Rb2Na3LiH6 (C2)

Rb2Na3LiH6 was built from RbNa2H3 (Immm; itself a constructed crystal) by replacing 25% of the Na by Li in an ordered pattern.

We optimised the atoms and lattice with plane-wave r2SCAN in our DFT code, keeping the symmetry. We then ran the hybrid HSE06 (Quantum ESPRESSO) on the result. For comparison we relaxed it with PBEsol (our DFT code).

Computing times, on virtual CPUs of a shared AMD EPYC server
Method | k-points | One run
r2SCAN (our DFT code) | 4×5×5 | 58 s on 1 CPU
PBEsol (our DFT code) | 4×5×5 | 39 s on 1 CPU
r2SCAN+D3(BJ) (our DFT code) | 4×5×5 | 49 s on 1 CPU
HSE06 (Quantum ESPRESSO) | 3×3×3 | not given
DD-RSH-CAM+SOC (our DFT code) | 3×3×3 | 3.7 min on 2 CPUs
One run is the wall time to compute the 12-atom cell from scratch, at fixed geometry with those k-points, plus any analysis of its bands, orbitals and charges, which differs between methods. One run of DD-RSH-CAM+SOC (our DFT code) leaves out the run for its permittivity.

The HSE06 k-mesh misses a band edge, which was reached by a step of 0.25 eV along the r2SCAN bands.

data_Rb2Na3LiH6
_symmetry_space_group_name_H-M 'C2'
_symmetry_Int_Tables_number 5
_cell_length_a 6.029
_cell_length_b 11.505
_cell_length_c 6.031
_cell_angle_alpha 90
_cell_angle_beta 100.54
_cell_angle_gamma 90
loop_
_atom_site_label
_atom_site_fract_x
_atom_site_fract_y
_atom_site_fract_z
H1 0 0.983 0.5
H2 0 0.5028 0
H3 0.2692 0.2201 0.2719
H4 0.2519 0.2922 0.7479
Li1 0 0.8082 0.5
Na1 0 0.3126 0
Na2 0 0.6923 0
Na3 0 0.1877 0.5
Rb1 0 0.9929 0
Rb2 0 0.4961 0.5

Band gap (eV): r2SCAN gives 3.47, HSE06 gives 3.93, PBEsol gives 2.79
Formation energy (eV/atom): r2SCAN gives −0.280, PBEsol gives −0.215
Volume per atom (Å³): r2SCAN gives 17.14, PBEsol gives 16.77
Mean static permittivity: r2SCAN gives 12.6, PBEsol gives 11.0

In r2SCAN the gap is indirect; the valence edge is mainly H s; the conduction edge is mainly Rb s. The hybrid DD-RSH-CAM+SOC in our DFT code disagrees on the band gap, giving 5.49 eV.

At 0 K, r2SCAN finds no imaginary vibration at the zone centre.